Relaxed structures: Pca21 CoAsS(120) on I-42d CuGaSe2(101)

1 cell of CoAsS(120) on 2 of CuGaSe2(101), with [001] along [010]; the film is strained by +1.0% and −0.2% in the plane and +0.0% along its normal. The learned potential PET-MAD placed the film on the substrate, for up to three pairs of terminations. DFT then relaxed up to 6 Å on each side of the interface, with the rest of the substrate held and the rest of the film rigid, and the same atoms of each slab alone.

The interface (36 As, 36 Co, 20 Cu, 20 Ga, 36 S and 40 Se atoms), relaxed in r2SCAN+rVV10:
188
Lattice="5.5943 0 0 0 12.3769 0 0 0 61.44" pbc="T T F"
Se 4.212 5.305 6.735
Se 1.415 11.493 6.735
Se 1.314 2.914 7.746
Se 4.111 9.103 7.746
Ga 2.404 0.838 7.923
Ga 5.201 7.027 7.923
Ga 2.785 4.657 8.52
Ga 5.582 10.845 8.52
Se 4.281 0.423 9.299
Se 1.484 6.612 9.299
Cu 0.112 2.336 9.739
Cu 2.91 8.524 9.739
Se 4.198 4.105 10.436
Se 1.401 10.294 10.436
Cu 5.562 5.978 11.052
Cu 2.765 12.167 11.052
Se 1.393 1.666 11.67
Se 4.191 7.855 11.67
Ga 2.797 3.527 12.311
Ga 0 9.715 12.311
Se 1.377 5.39 12.935
Se 4.174 11.579 12.935
Ga 0 1.065 13.559
Ga 2.797 7.253 13.559
Se 4.196 2.938 14.202
Se 1.399 9.126 14.202
Cu 0 4.791 14.806
Cu 2.797 10.98 14.806
Se 1.42 0.466 15.43
Se 4.217 6.654 15.43
Cu 2.797 2.329 16.054
Cu 0 8.518 16.054
Se 1.399 4.183 16.659
Se 4.196 10.371 16.659
Ga 2.797 6.055 17.302
Ga 0 12.244 17.302
Se 4.174 1.73 17.925
Se 1.377 7.919 17.925
Ga 0 3.593 18.549
Ga 2.797 9.782 18.549
Se 4.196 5.466 19.192
Se 1.399 11.655 19.192
Cu 2.797 1.131 19.797
Cu 0 7.32 19.797
Se 1.42 2.994 20.421
Se 4.217 9.183 20.421
Cu 2.797 4.858 21.044
Cu 0 11.046 21.044
Se 4.196 0.523 21.649
Se 1.399 6.711 21.649
Ga 0 2.396 22.292
Ga 2.797 8.584 22.292
Se 4.174 4.259 22.916
Se 1.377 10.447 22.916
Ga 0 6.122 23.539
Ga 2.797 12.31 23.539
Se 1.399 1.806 24.183
Se 4.196 7.995 24.183
Cu 2.797 3.66 24.787
Cu 0 9.848 24.787
Se 1.42 5.523 25.411
Se 4.217 11.711 25.411
Cu 2.801 7.388 26.044
Cu 0.063 1.158 26.071
Se 4.215 3.003 26.599
Se 1.375 9.227 26.624
Ga 5.538 4.913 27.239
Ga 2.768 11.087 27.241
Se 4.207 6.822 27.898
Se 1.4 0.587 27.986
Ga 2.866 2.471 28.537
Ga 0.103 8.635 28.611
Se 1.489 4.418 29.038
Se 4.145 10.477 29.103
Cu 2.46 6.575 29.429
Cu 5.387 0.055 29.705
Se 4.298 2.131 30.464
Se 1.091 7.985 30.662
Cu 2.621 9.708 30.794
Cu 0.815 3.127 30.918
S 0.189 12.063 31.913
Co 3.715 0.514 32.117
As 1.596 1.493 32.405
As 1.788 4.62 32.504
S 2.964 10.924 32.578
Co 0.97 10.623 33.398
Co 3.657 4.351 33.675
S 0.261 4.06 34.179
As 4.425 10.172 34.224
As 4.393 0.983 34.283
S 0.175 7.189 34.325
Co 0.932 1.913 34.626
Co 3.763 7.998 34.691
S 3.032 2.729 34.905
As 1.599 8.907 34.853
S 3.005 5.943 34.971
As 1.6 12.087 35.01
Co 0.914 5.612 35.783
Co 3.733 11.758 35.893
As 4.382 5.292 36.721
S 0.249 11.484 36.738
S 0.252 2.242 36.777
As 4.402 8.417 36.824
Co 3.719 3.058 37.039
Co 0.931 9.351 37.117
S 3.054 0.925 37.441
As 1.583 4.012 37.365
As 1.58 7.13 37.433
S 3.049 10.177 37.383
Co 0.924 0.648 38.262
Co 3.72 6.815 38.381
As 4.384 0.339 39.208
S 0.252 6.539 39.206
As 4.382 3.461 39.267
S 0.251 9.664 39.263
Co 3.722 10.487 39.528
Co 0.921 4.407 39.599
As 1.583 2.178 39.916
S 3.05 5.23 39.861
S 3.05 8.352 39.919
As 1.585 11.427 39.859
Co 0.924 8.076 40.743
Co 3.72 1.867 40.862
S 0.252 1.59 41.687
S 0.251 4.715 41.743
As 4.384 7.768 41.689
As 4.382 10.889 41.748
Co 3.722 5.538 42.009
Co 0.921 11.836 42.08
S 3.05 0.281 42.342
As 1.585 6.478 42.34
S 3.05 3.403 42.399
As 1.583 9.607 42.396
Co 0.924 3.128 43.223
Co 3.72 9.295 43.342
As 4.384 2.819 44.169
As 4.382 5.941 44.229
S 0.252 9.019 44.167
S 0.251 12.143 44.224
Co 3.722 0.59 44.489
Co 0.921 6.887 44.561
As 1.585 1.53 44.82
S 3.05 7.709 44.822
As 1.583 4.658 44.877
S 3.05 10.832 44.88
Co 0.924 10.556 45.704
Co 3.72 4.346 45.823
S 0.252 4.07 46.648
As 4.384 10.248 46.65
As 4.382 0.992 46.709
S 0.251 7.195 46.705
Co 0.921 1.938 47.041
Co 3.722 8.018 46.97
S 3.05 2.761 47.303
As 1.585 8.958 47.301
S 3.05 5.883 47.36
As 1.583 12.086 47.358
Co 0.924 5.607 48.184
Co 3.72 11.775 48.303
S 0.248 11.506 49.11
S 0.239 2.252 49.185
As 4.381 5.293 49.159
As 4.369 8.395 49.198
Co 3.727 3.068 49.45
Co 0.914 9.364 49.492
S 3.034 0.961 49.818
As 1.6 4.003 49.768
S 3.038 10.177 49.751
As 1.57 7.126 49.882
Co 0.938 0.674 50.624
Co 3.713 6.817 50.826
As 4.41 0.348 51.533
S 0.232 9.71 51.568
S 0.208 6.536 51.696
As 4.41 3.496 51.761
Co 3.737 10.523 51.828
Co 0.977 4.43 51.899
As 1.633 11.447 52.187
S 2.985 5.22 52.273
As 1.625 2.216 52.385
S 3.029 8.382 52.408
Co 0.838 8.232 52.946
Co 3.789 1.726 53.199
As 4.557 10.936 53.981
S 0.184 1.523 54.06
As 4.556 8.398 54.196
Co 1.012 11.924 54.278
S 3.007 0.207 54.713

The strained slab of Pca21 CoAsS(120) alone (36 As, 36 Co and 36 S atoms), relaxed in r2SCAN+rVV10:
108
Lattice="5.5943 0 0 0 12.3769 0 0 0 36" pbc="T T F"
S 0.133 12.255 6.582
Co 3.739 0.552 6.998
As 1.688 4.097 7.038
S 2.925 10.933 7.223
As 1.697 1.604 7.26
Co 0.936 10.749 8.079
Co 3.611 4.198 8.311
S 0.219 4.069 8.877
As 4.362 10.251 8.896
S 0.138 7.244 9.004
As 4.404 1.027 9.087
Co 0.921 1.942 9.426
Co 3.728 8.044 9.382
As 1.557 8.969 9.537
S 2.963 5.925 9.602
S 3.013 2.742 9.713
As 1.589 12.121 9.742
Co 0.883 5.642 10.454
Co 3.707 11.786 10.631
As 4.342 5.338 11.398
S 0.223 2.286 11.537
As 4.371 8.452 11.519
S 0.222 11.511 11.459
Co 3.688 3.107 11.781
Co 0.901 9.386 11.821
As 1.551 4.063 12.086
As 1.553 7.159 12.126
S 3.02 10.205 12.099
S 3.024 0.959 12.174
Co 0.896 0.684 12.979
Co 3.692 6.851 13.098
As 4.356 0.375 13.925
S 0.224 6.575 13.923
As 4.354 3.497 13.984
S 0.223 9.7 13.98
Co 3.695 10.523 14.245
Co 0.893 4.443 14.316
As 1.556 2.214 14.632
S 3.023 5.265 14.578
S 3.022 8.388 14.635
As 1.557 11.463 14.576
Co 0.896 8.112 15.459
Co 3.692 1.902 15.578
S 0.224 1.626 16.404
As 4.356 7.803 16.405
S 0.223 4.751 16.46
As 4.354 10.925 16.465
Co 3.695 5.574 16.726
Co 0.893 11.871 16.797
S 3.023 0.317 17.058
S 3.022 3.439 17.116
As 1.557 6.514 17.056
As 1.556 9.643 17.113
Co 0.896 3.163 17.94
Co 3.692 9.331 18.059
As 4.356 2.855 18.886
As 4.354 5.976 18.946
S 0.224 9.054 18.884
S 0.223 12.179 18.941
Co 3.695 0.625 19.206
Co 0.893 6.923 19.278
As 1.557 1.566 19.537
S 3.023 7.745 19.539
As 1.556 4.694 19.594
S 3.022 10.867 19.596
Co 0.896 10.592 20.421
Co 3.692 4.382 20.539
As 4.354 1.028 21.426
S 0.224 4.106 21.365
S 0.223 7.231 21.422
As 4.356 10.283 21.367
Co 3.695 8.054 21.687
Co 0.893 1.974 21.758
S 3.023 2.797 22.02
As 1.557 8.994 22.018
S 3.022 5.919 22.077
As 1.556 12.122 22.074
Co 0.896 5.643 22.901
Co 3.692 11.81 23.02
S 0.221 11.541 23.827
S 0.211 2.288 23.902
As 4.353 5.329 23.876
As 4.342 8.431 23.914
Co 3.7 3.103 24.167
Co 0.886 9.4 24.209
S 3.007 0.997 24.535
As 1.572 4.039 24.485
S 3.011 10.212 24.468
As 1.542 7.162 24.599
Co 0.91 0.71 25.341
Co 3.685 6.853 25.543
As 4.383 0.384 26.25
S 0.205 9.746 26.284
S 0.181 6.572 26.412
As 4.382 3.532 26.478
Co 3.709 10.558 26.545
Co 0.949 4.466 26.616
As 1.605 11.483 26.904
S 2.957 5.255 26.989
As 1.597 2.252 27.101
S 3.002 8.417 27.125
Co 0.81 8.268 27.663
Co 3.761 1.761 27.916
As 4.53 10.972 28.698
S 0.156 1.559 28.777
As 4.528 8.434 28.913
Co 0.984 11.96 28.995
S 2.98 0.243 29.43

The interface (36 As, 36 Co, 20 Cu, 20 Ga, 36 S and 40 Se atoms), relaxed in r2SCAN+rVV10:
188
Lattice="5.5943 0 0 0 12.3769 0 0 0 61.44" pbc="T T F"
Se 3.815 1.667 6.885
Se 1.018 7.855 6.885
Cu 5.514 0.382 7.575
Cu 2.717 6.571 7.575
Cu 5.272 2.949 8.17
Cu 2.475 9.137 8.17
Se 4.3 5.226 8.467
Se 1.503 11.415 8.467
Ga 2.882 1.01 8.976
Ga 0.085 7.199 8.976
Se 1.42 2.841 9.721
Se 4.217 9.029 9.721
Ga 2.802 4.752 10.318
Ga 0.004 10.941 10.318
Se 4.192 0.419 10.956
Se 1.395 6.607 10.956
Cu 5.589 2.265 11.559
Cu 2.792 8.454 11.559
Se 4.217 4.126 12.183
Se 1.42 10.314 12.183
Cu 0 5.989 12.807
Cu 2.797 12.177 12.807
Se 1.399 1.654 13.411
Se 4.196 7.842 13.411
Ga 2.797 3.527 14.054
Ga 0 9.715 14.054
Se 1.377 5.39 14.678
Se 4.174 11.579 14.678
Ga 0 1.065 15.302
Ga 2.797 7.253 15.302
Se 4.196 2.938 15.945
Se 1.399 9.126 15.945
Cu 0 4.791 16.549
Cu 2.797 10.98 16.549
Se 1.42 0.466 17.173
Se 4.217 6.654 17.173
Cu 2.797 2.329 17.797
Cu 0 8.518 17.797
Se 1.399 4.183 18.401
Se 4.196 10.371 18.401
Ga 2.797 6.055 19.045
Ga 0 12.244 19.045
Se 4.174 1.73 19.668
Se 1.377 7.919 19.668
Ga 0 3.593 20.292
Ga 2.797 9.782 20.292
Se 4.196 5.466 20.935
Se 1.399 11.655 20.935
Cu 2.797 1.131 21.54
Cu 0 7.32 21.54
Se 1.42 2.994 22.163
Se 4.217 9.183 22.163
Cu 2.797 4.858 22.787
Cu 0 11.046 22.787
Se 4.196 0.523 23.392
Se 1.399 6.711 23.392
Ga 0 2.396 24.035
Ga 2.797 8.584 24.035
Se 4.174 4.259 24.659
Se 1.377 10.447 24.659
Ga 0 6.122 25.282
Ga 2.797 12.31 25.282
Se 1.35 1.756 25.948
Se 4.202 8.02 25.904
Cu 2.772 3.588 26.447
Cu 5.583 9.885 26.55
Se 1.47 5.459 27.108
Se 4.166 11.713 27.214
Cu 2.701 7.416 27.673
Cu 0.024 1.144 27.885
Se 4.157 3.025 28.3
Se 1.377 9.273 28.408
Ga 0.012 4.855 28.957
Ga 2.698 11.184 29.112
Se 4.303 6.801 29.342
Se 1.275 0.6 29.848
Ga 5.355 8.84 30.134
Ga 2.822 2.393 30.204
Se 1.117 4.037 31.044
Se 3.939 10.526 31.048
S 2.614 7.043 31.791
Co 0.653 6.189 32.071
As 4.168 2.768 32.227
As 4.112 5.332 32.405
S 5.537 8.181 32.404
Co 3.486 8.612 33.124
Co 0.551 2.642 33.312
S 2.688 2.841 34.013
As 1.373 9.097 34.014
S 2.704 12.09 34.091
As 1.326 5.885 34.221
Co 0.695 11.283 34.461
Co 3.423 4.981 34.559
As 4.119 10.371 34.632
S 5.535 1.004 34.679
S 5.533 4.153 34.792
As 4.097 7.194 34.842
Co 3.418 1.304 35.552
Co 0.648 7.534 35.717
As 1.282 1.606 36.506
S 2.755 7.815 36.561
As 1.316 10.881 36.617
S 2.758 4.653 36.653
Co 0.631 3.837 36.882
Co 3.439 9.939 36.916
As 4.091 2.877 37.193
S 5.559 9.121 37.194
As 4.091 12.164 37.227
S 5.56 5.986 37.266
Co 3.435 6.261 38.078
Co 0.636 0.094 38.197
S 2.763 0.37 39.023
As 1.301 6.569 39.024
As 1.298 3.448 39.084
S 2.762 9.622 39.079
Co 0.639 8.799 39.344
Co 3.432 2.502 39.416
S 5.561 1.679 39.677
As 4.095 4.731 39.732
As 4.096 7.859 39.675
S 5.561 10.934 39.735
Co 3.435 11.21 40.559
Co 0.636 5.042 40.678
S 2.763 5.319 41.503
As 1.301 11.518 41.505
S 2.762 2.194 41.56
As 1.298 8.396 41.564
Co 0.639 1.371 41.825
Co 3.432 7.45 41.896
As 4.096 0.43 42.156
S 5.561 3.506 42.215
S 5.561 6.628 42.158
As 4.095 9.679 42.213
Co 3.435 3.781 43.04
Co 0.636 9.991 43.158
As 1.298 0.968 44.045
As 1.301 4.09 43.986
S 2.762 7.142 44.04
S 2.763 10.267 43.984
Co 0.639 6.319 44.306
Co 3.432 0.022 44.377
As 4.096 5.379 44.637
S 5.561 11.576 44.638
As 4.095 2.251 44.693
S 5.561 8.454 44.696
Co 3.435 8.73 45.52
Co 0.636 2.562 45.639
S 2.763 2.839 46.464
As 1.298 5.917 46.526
As 1.301 9.038 46.466
S 2.762 12.091 46.521
Co 0.639 11.268 46.786
Co 3.432 4.97 46.858
S 5.561 4.148 47.119
As 4.096 10.328 47.117
S 5.561 1.026 47.177
As 4.095 7.199 47.174
Co 3.435 1.302 48.001
Co 0.636 7.511 48.12
S 2.759 7.78 48.927
As 1.298 1.616 48.975
S 2.75 4.657 49.001
As 1.286 10.891 49.014
Co 0.644 3.841 49.267
Co 3.425 9.921 49.309
As 4.111 2.906 49.584
S 5.545 5.948 49.634
S 5.549 9.109 49.567
As 4.081 12.16 49.698
Co 3.449 6.235 50.44
Co 0.629 0.091 50.643
As 1.327 6.561 51.349
S 2.743 9.576 51.384
S 2.719 0.373 51.512
As 1.326 3.413 51.577
Co 0.654 8.763 51.645
Co 3.488 2.479 51.716
As 4.144 7.839 52.003
S 5.496 1.689 52.089
As 4.136 4.692 52.201
S 5.54 10.904 52.224
Co 3.349 11.053 52.762
Co 0.705 5.183 53.016
As 1.474 8.35 53.798
S 2.695 5.386 53.877
As 1.472 10.888 54.012
Co 3.523 7.362 54.094
S 5.519 6.702 54.53
